Relaxed structures: R3m GeTe(11-20) on Fm-3m Cs2ZrCl6(110)

3 cells of GeTe(11-20) on 1 of Cs2ZrCl6(110), with [1-102] along [1-10]; the film is strained by +0.9% and −4.0% in the plane and +1.1% along its normal. The learned potential PET-MAD placed the film on the substrate, for up to three pairs of terminations. DFT then relaxed up to 6 Å on each side of the interface, with the rest of the substrate held and the rest of the film rigid, and the same atoms of each slab alone.

The interface (30 Cl, 10 Cs, 33 Ge, 33 Te and 5 Zr atoms), relaxed in r2SCAN+rVV10:
111
Lattice="7.2954 0 0 0 10.3173 0 0 0 56" pbc="T T F"
Cl 5.493 0.005 7.018
Cl 1.792 10.313 7.014
Zr 7.294 0.001 8.663
Cl -0.001 2.478 8.741
Cl 7.291 7.84 8.741
Cs 3.649 2.443 8.847
Cs 3.65 7.871 8.834
Cl 1.71 10.316 10.494
Cl 5.577 10.315 10.495
Cl 1.916 5.163 10.635
Cl 5.38 5.152 10.636
Cs 0.002 2.556 12.384
Cl 3.641 2.687 12.425
Zr 3.648 5.16 12.413
Cl 3.649 7.633 12.423
Cs 0.004 7.764 12.384
Cl 1.898 5.159 14.156
Cl 5.397 5.159 14.156
Cl 1.75 0 14.304
Cl 5.546 0 14.304
Zr 0 0 16.054
Cl 0 2.475 16.054
Cs 3.648 2.579 16.054
Cs 3.648 7.738 16.054
Cl 0 7.843 16.054
Cl 1.75 0 17.804
Cl 5.546 0 17.804
Cl 1.898 5.159 17.952
Cl 5.397 5.159 17.952
Cs 7.291 2.569 19.702
Cl 3.642 2.681 19.695
Zr 3.647 5.151 19.695
Cl 3.649 7.624 19.696
Cs 7.29 7.743 19.691
Cl 5.554 0.011 21.534
Cl 5.383 5.142 21.471
Cl 1.909 5.155 21.471
Cl 1.719 10.31 21.513
Cl 0.028 2.462 23.337
Cs 3.643 2.501 23.321
Cs 3.651 7.798 23.26
Cl 7.249 7.825 23.286
Zr 0.006 10.301 23.325
Cl 1.821 10.218 24.948
Cl 5.473 0.026 24.979
Te 5.08 5.189 27.822
Te 2.695 1.781 27.881
Te 0.209 8.608 27.866
Ge 0.483 3.295 28.086
Ge 2.902 6.734 28.096
Ge 5.321 10.154 28.132
Ge 4.038 3.429 29.736
Ge 6.462 6.873 29.743
Ge 1.59 10.285 29.729
Te 6.324 1.732 29.94
Te 1.446 5.159 29.928
Te 3.856 8.567 29.966
Te 2.704 1.781 32.103
Te 5.139 5.221 32.125
Te 0.265 8.655 32.091
Ge 0.563 3.428 32.219
Ge 2.995 6.863 32.226
Ge 5.426 10.315 32.215
Ge 1.736 0.161 34.181
Te 6.34 1.776 34.184
Ge 4.167 3.6 34.181
Te 1.476 5.215 34.184
Ge 6.599 7.039 34.181
Te 3.908 8.654 34.184
Ge 5.383 0.161 36.294
Te 2.692 1.776 36.296
Ge 0.52 3.6 36.294
Te 5.124 5.215 36.296
Ge 2.951 7.039 36.294
Te 0.261 8.654 36.296
Ge 1.736 0.161 38.406
Te 6.34 1.776 38.408
Ge 4.167 3.6 38.406
Te 1.476 5.215 38.408
Ge 6.599 7.039 38.406
Te 3.908 8.654 38.408
Ge 5.383 0.161 40.518
Te 2.692 1.776 40.521
Ge 0.52 3.6 40.518
Te 5.124 5.215 40.521
Ge 2.951 7.039 40.518
Te 0.261 8.654 40.521
Ge 1.736 0.161 42.63
Te 6.34 1.776 42.633
Ge 4.167 3.6 42.63
Te 1.476 5.215 42.633
Ge 6.599 7.039 42.63
Te 3.908 8.654 42.633
Ge 5.404 0.007 44.604
Ge 0.54 3.446 44.604
Ge 2.972 6.886 44.604
Te 2.697 1.79 44.69
Te 5.129 5.23 44.69
Te 0.265 8.669 44.69
Te 6.307 1.749 46.877
Te 1.444 5.188 46.877
Te 3.876 8.627 46.877
Ge 1.599 0.029 47.093
Ge 4.03 3.468 47.093
Ge 6.462 6.907 47.093
Ge 0.449 3.345 48.715
Ge 2.881 6.784 48.715
Ge 5.313 10.223 48.715
Te 2.66 1.782 48.985
Te 5.092 5.221 48.985
Te 0.228 8.66 48.985

The strained slab of R3m GeTe(11-20) alone (33 Ge and 33 Te atoms), relaxed in r2SCAN+rVV10:
66
Lattice="7.2954 0 0 0 10.3173 0 0 0 34.56" pbc="T T F"
Te 2.637 1.74 6.728
Te 5.069 5.178 6.729
Te 0.204 8.618 6.731
Ge 0.449 3.283 6.984
Ge 2.88 6.722 6.986
Ge 5.311 10.162 6.984
Ge 4.008 3.415 8.608
Ge 6.439 6.854 8.609
Ge 1.576 10.294 8.607
Te 6.286 1.706 8.82
Te 1.422 5.144 8.82
Te 3.854 8.585 8.82
Te 2.685 1.753 10.983
Te 5.117 5.193 10.983
Te 0.253 8.632 10.983
Ge 0.547 3.405 11.097
Ge 2.979 6.844 11.096
Ge 5.41 10.284 11.097
Ge 1.725 0.128 13.057
Te 6.329 1.743 13.06
Ge 4.156 3.568 13.057
Te 1.466 5.182 13.06
Ge 6.588 7.007 13.057
Te 3.897 8.621 13.06
Ge 5.372 0.128 15.17
Te 2.681 1.743 15.172
Ge 0.509 3.568 15.17
Te 5.113 5.182 15.172
Ge 2.94 7.007 15.17
Te 0.25 8.621 15.172
Ge 1.725 0.128 17.282
Te 6.329 1.743 17.285
Ge 4.156 3.568 17.282
Te 1.466 5.182 17.285
Ge 6.588 7.007 17.282
Te 3.897 8.621 17.285
Ge 5.372 0.128 19.394
Te 2.681 1.743 19.397
Ge 0.509 3.568 19.394
Te 5.113 5.182 19.397
Ge 2.94 7.007 19.394
Te 0.25 8.621 19.397
Ge 1.725 0.128 21.507
Te 6.329 1.743 21.509
Ge 4.156 3.568 21.507
Te 1.466 5.182 21.509
Ge 6.588 7.007 21.507
Te 3.897 8.621 21.509
Ge 0.529 3.414 23.48
Ge 2.961 6.853 23.48
Ge 5.393 10.292 23.48
Te 2.686 1.758 23.566
Te 5.118 5.197 23.566
Te 0.254 8.636 23.566
Te 6.296 1.716 25.753
Te 1.433 5.155 25.753
Te 3.865 8.594 25.753
Ge 4.019 3.435 25.97
Ge 6.451 6.874 25.97
Ge 1.588 10.313 25.97
Ge 0.438 3.312 27.591
Ge 2.87 6.752 27.591
Ge 5.302 10.191 27.591
Te 2.649 1.749 27.861
Te 5.081 5.188 27.861
Te 0.217 8.627 27.861
